Relaxed surfaces of Mo2Ni3Si (P63/mmc)

Miller indices refer to the conventional cell with roughly a = 4.7 Å, c = 7.5 Å. A slab's termination, or an adsorbate's site, needn't be the most stable one. Unless it was free, the lattice is the bulk crystal's, which may come from another functional.

A (0001) slab (4 Mo, 6 Ni and 2 Si atoms), relaxed in RPBE with the first 6 atoms held:
12
Lattice="4.7793 0 0 -2.3897 4.139 0 0 0 20.7615" pbc="T T F"
Ni 0 1.401 6.136
Ni -1.176 3.439 6.136
Ni 1.176 3.439 6.136
Mo 2.39 1.38 7.445
Si 0 0 7.937
Mo 0 2.759 8.428
Ni 1.211 0.699 9.818
Ni 3.569 0.699 9.818
Ni 2.39 2.741 9.818
Mo 0 2.759 11.284
Si 0 0 11.873
Mo 2.39 1.38 11.974

A (0001) slab (4 Mo, 6 Ni and 2 Si atoms), relaxed in RPBE with the first 6 atoms held:
12
Lattice="4.7793 0 0 -2.3897 4.139 0 0 0 20.7615" pbc="T T F"
Mo 2.39 1.38 6.273
Si 0 0 6.377
Mo 0 2.759 6.969
Ni 1.215 0.701 8.428
Ni 3.565 0.701 8.428
Ni 2.39 2.736 8.428
Mo 0 2.759 9.851
Si 0 0 10.282
Mo 2.39 1.38 10.833
Ni 0 1.398 12.109
Ni -1.179 3.44 12.109
Ni 1.179 3.44 12.109

A (0001) slab with N added as an adsorbate (12 Mo, 1 N, 18 Ni and 6 Si atoms), relaxed in RPBE with the first 18 atoms held:
37
Lattice="0 8.2781 0 -7.169 4.139 0 0 0 20.7615" pbc="T T F"
Ni 0 1.401 6.136
Ni -5.956 3.439 6.136
Ni -3.603 3.439 6.136
Ni -1.176 3.439 6.136
Ni -2.39 5.54 6.136
Ni -5.993 7.578 6.136
Ni -3.566 7.578 6.136
Ni -1.213 7.578 6.136
Ni -4.779 9.679 6.136
Mo -2.39 1.38 7.445
Mo -4.779 5.519 7.445
Mo 0 5.519 7.445
Si 0 0 7.937
Si -2.39 4.139 7.937
Si -4.779 8.278 7.937
Mo -4.779 2.759 8.428
Mo 0 2.759 8.428
Mo -2.39 6.898 8.428
Ni -2.411 2.737 9.793
Ni -3.601 4.83 9.817
Ni -1.162 4.811 9.813
Ni -4.755 6.875 9.778
Ni -3.56 8.978 9.8
Ni -1.209 8.973 9.805
Ni -7.158 10.999 9.795
Ni -5.962 4.855 9.867
Ni -5.969 8.96 9.885
Mo -0.145 2.729 11.317
Mo -2.37 6.868 11.25
Mo -4.781 11.031 11.265
Si -7.167 12.339 11.833
Si -2.46 4.141 11.865
Si -4.614 8.421 11.903
Mo -2.319 1.404 11.977
Mo -0.068 5.524 11.988
Mo -4.77 5.721 12.041
N -5.805 7.284 12.694

A (0001) slab with N added as an adsorbate (12 Mo, 1 N, 18 Ni and 6 Si atoms), relaxed in RPBE with the first 18 atoms held:
37
Lattice="0 8.2781 0 -7.169 4.139 0 0 0 20.7615" pbc="T T F"
Mo -2.39 1.38 6.273
Mo -4.779 5.519 6.273
Mo 0 5.519 6.273
Si 0 0 6.377
Si -2.39 4.139 6.377
Si -4.779 8.278 6.377
Mo -4.779 2.759 6.969
Mo 0 2.759 6.969
Mo -2.39 6.898 6.969
Ni -1.215 0.701 8.428
Ni -2.39 2.736 8.428
Ni -5.954 4.84 8.428
Ni -3.604 4.84 8.428
Ni -1.175 4.84 8.428
Ni -4.779 6.876 8.428
Ni 0 6.876 8.428
Ni -5.994 8.979 8.428
Ni -3.565 8.979 8.428
Mo -4.804 2.773 9.792
Mo -7.163 6.915 9.835
Mo -2.401 6.885 9.835
Si -0.008 0.004 10.273
Si -2.406 4.121 10.289
Si -4.772 8.301 10.289
Mo -4.745 5.535 10.848
Mo -7.166 9.62 10.848
Mo -2.386 1.377 10.916
Ni -5.956 3.438 12.076
Ni -1.143 3.467 12.132
Ni -7.106 5.522 12.101
Ni -2.369 5.532 12.1
Ni -3.574 7.535 12.132
Ni -1.166 7.532 12.101
Ni -5.975 7.564 12.1
Ni -3.584 3.467 12.179
Ni -4.795 9.648 12.179
N -3.017 1.742 12.661

A (0001) slab with O added as an adsorbate (12 Mo, 18 Ni, 1 O and 6 Si atoms), relaxed in RPBE with the first 18 atoms held:
37
Lattice="0 8.2781 0 -7.169 4.139 0 0 0 20.7615" pbc="T T F"
Ni 0 1.401 6.136
Ni -5.956 3.439 6.136
Ni -3.603 3.439 6.136
Ni -1.176 3.439 6.136
Ni -2.39 5.54 6.136
Ni -5.993 7.578 6.136
Ni -3.566 7.578 6.136
Ni -1.213 7.578 6.136
Ni -4.779 9.679 6.136
Mo -2.39 1.38 7.445
Mo -4.779 5.519 7.445
Mo 0 5.519 7.445
Si 0 0 7.937
Si -2.39 4.139 7.937
Si -4.779 8.278 7.937
Mo -4.779 2.759 8.428
Mo 0 2.759 8.428
Mo -2.39 6.898 8.428
Ni -1.209 0.704 9.803
Ni -2.395 2.741 9.803
Ni -5.961 4.836 9.817
Ni -3.598 4.836 9.817
Ni -1.181 4.843 9.803
Ni -4.779 6.883 9.817
Ni -5.993 8.973 9.803
Ni -3.566 8.973 9.803
Ni -7.164 11.019 9.803
Mo -0.022 2.772 11.23
Mo -2.368 6.911 11.23
Mo -4.78 11.012 11.23
Si -2.374 4.13 11.833
Si -4.78 8.297 11.833
Si -0.016 8.269 11.833
Mo -2.39 1.38 11.966
Mo 0 5.519 11.966
Mo -4.781 5.519 12.247
O -4.784 5.521 13.95

A (0001) slab with O added as an adsorbate (12 Mo, 18 Ni, 1 O and 6 Si atoms), relaxed in RPBE with the first 18 atoms held:
37
Lattice="0 8.2781 0 -7.169 4.139 0 0 0 20.7615" pbc="T T F"
Ni 0 1.401 6.136
Ni -5.956 3.439 6.136
Ni -3.603 3.439 6.136
Ni -1.176 3.439 6.136
Ni -2.39 5.54 6.136
Ni -5.993 7.578 6.136
Ni -3.566 7.578 6.136
Ni -1.213 7.578 6.136
Ni -4.779 9.679 6.136
Mo -2.39 1.38 7.445
Mo -4.779 5.519 7.445
Mo 0 5.519 7.445
Si 0 0 7.937
Si -2.39 4.139 7.937
Si -4.779 8.278 7.937
Mo -4.779 2.759 8.428
Mo 0 2.759 8.428
Mo -2.39 6.898 8.428
Ni -2.388 2.757 9.821
Ni -3.614 4.839 9.823
Ni -5.973 4.856 9.82
Ni -1.173 4.867 9.787
Ni -4.778 6.887 9.821
Ni -5.984 9.009 9.8
Ni -3.572 8.985 9.804
Ni -1.229 8.985 9.779
Ni -7.164 11.052 9.934
Mo -0.015 2.807 11.25
Mo -2.399 6.908 11.278
Mo -4.686 10.976 11.326
Si -2.387 4.173 11.842
Si -0.147 0.087 11.88
Si -4.736 8.221 11.865
Mo -4.823 5.481 11.99
Mo -7.157 9.461 11.982
Mo -2.429 9.676 11.976
O -5.865 3.831 12.811
